Relaxed structures from a DFT study of W on Ti's site in TiC (Fm-3m)

They can include metastable forms and reference structures, such as a clean host or a free molecule. Learned potentials proposed many of the starting structures, and made any amorphous part.

A periodic cell (C64Ti63W), relaxed in PBEsol:
128
Lattice="0 8.5862 8.5862 8.5862 0 8.5862 8.5862 8.5862 0" pbc="T T T"
C 2.143 2.147 2.145
Ti 4.292 2.15 2.148
Ti 2.146 4.296 2.148
C 4.291 4.295 2.146
Ti 6.435 4.293 2.148
Ti 4.29 6.439 2.148
C 6.439 6.442 2.145
C 8.584 8.588 2.138
Ti 2.153 0.001 2.155
Ti 8.584 6.433 2.154
Ti 4.291 0.001 4.293
Ti 2.146 2.15 4.294
C 4.291 2.148 4.293
Ti 6.435 2.15 4.291
C 2.144 4.295 4.293
Ti 4.291 4.295 4.293
C 6.438 4.295 4.293
Ti 8.584 4.295 4.293
Ti 2.146 6.439 4.291
C 4.291 6.441 4.293
Ti 6.435 6.439 4.294
C 8.584 6.441 4.292
Ti 10.733 6.439 4.294
C 6.437 8.588 4.292
Ti 8.584 8.588 4.292
C 10.731 8.588 4.292
C 8.584 10.734 4.292
Ti 6.429 0.002 6.431
C 6.439 2.147 6.44
Ti 4.289 2.15 6.437
Ti 8.584 2.157 6.431
Ti 2.146 4.293 6.437
C 4.291 4.295 6.439
Ti 6.435 4.296 6.437
C 8.584 4.294 6.439
Ti 10.733 4.296 6.437
C 2.143 6.442 6.44
Ti 4.292 6.439 6.437
C 6.438 6.441 6.439
Ti 8.584 6.441 6.439
C 10.73 6.441 6.439
Ti 12.876 6.439 6.437
C 4.29 8.588 6.439
Ti 6.438 8.588 6.439
C 8.584 8.588 6.438
Ti 10.73 8.588 6.439
C 12.878 8.588 6.439
C 6.438 10.734 6.439
Ti 8.584 10.734 6.439
C 10.73 10.734 6.439
C 8.584 12.882 6.439
W 8.584 0.002 8.585
C 8.584 2.14 8.586
Ti 6.429 2.157 8.586
Ti 10.739 2.157 8.586
Ti 4.291 4.295 8.586
C 6.437 4.294 8.586
Ti 8.584 4.294 8.586
C 10.731 4.294 8.586
Ti 12.877 4.295 8.586
Ti 2.153 6.432 8.586
C 4.29 6.441 8.586
Ti 6.438 6.441 8.586
C 8.584 6.44 8.586
Ti 10.73 6.441 8.586
C 12.878 6.441 8.586
Ti 15.015 6.433 8.586
C 2.136 8.588 8.586
Ti 4.29 8.588 8.586
C 6.436 8.588 8.586
Ti 8.584 8.588 8.586
C 10.732 8.588 8.586
Ti 12.878 8.588 8.586
C 15.032 8.588 8.586
C 4.29 10.734 8.586
Ti 6.438 10.734 8.586
C 8.584 10.736 8.586
Ti 10.73 10.734 8.586
C 12.878 10.734 8.586
C 6.437 12.882 8.586
Ti 8.584 12.882 8.586
C 10.731 12.882 8.586
C 8.584 15.035 8.586
Ti 8.584 2.156 10.741
C 8.584 4.294 10.733
C 6.438 6.441 10.732
Ti 8.584 6.441 10.732
C 10.73 6.441 10.732
C 4.29 8.588 10.733
Ti 6.438 8.588 10.732
C 8.584 8.588 10.734
Ti 10.73 8.588 10.732
C 12.878 8.588 10.733
Ti 15.015 8.588 10.741
C 6.438 10.734 10.732
Ti 8.584 10.734 10.732
C 10.73 10.734 10.732
Ti 12.876 10.736 10.734
C 15.025 10.733 10.731
C 8.584 12.882 10.733
Ti 10.733 12.879 10.734
C 12.877 12.881 10.732
Ti 15.022 12.882 10.734
C 10.729 15.029 10.731
Ti 12.879 15.025 10.734
Ti 8.584 4.295 12.879
C 8.584 6.441 12.88
C 6.437 8.588 12.88
Ti 8.584 8.588 12.879
C 10.731 8.588 12.88
Ti 12.877 8.588 12.879
C 8.584 10.734 12.88
Ti 10.733 10.736 12.877
C 12.877 10.734 12.879
Ti 15.022 10.736 12.88
C 10.731 12.881 12.879
Ti 12.877 12.881 12.879
C 15.024 12.881 12.879
C 12.877 15.027 12.879
Ti 15.022 15.025 12.877
Ti 8.584 6.432 15.017
C 8.584 8.588 15.034
Ti 10.739 8.588 15.017
C 10.729 10.733 15.026
Ti 12.879 10.736 15.023
C 12.877 12.881 15.025
Ti 15.022 12.879 15.023
C 15.025 15.029 15.026
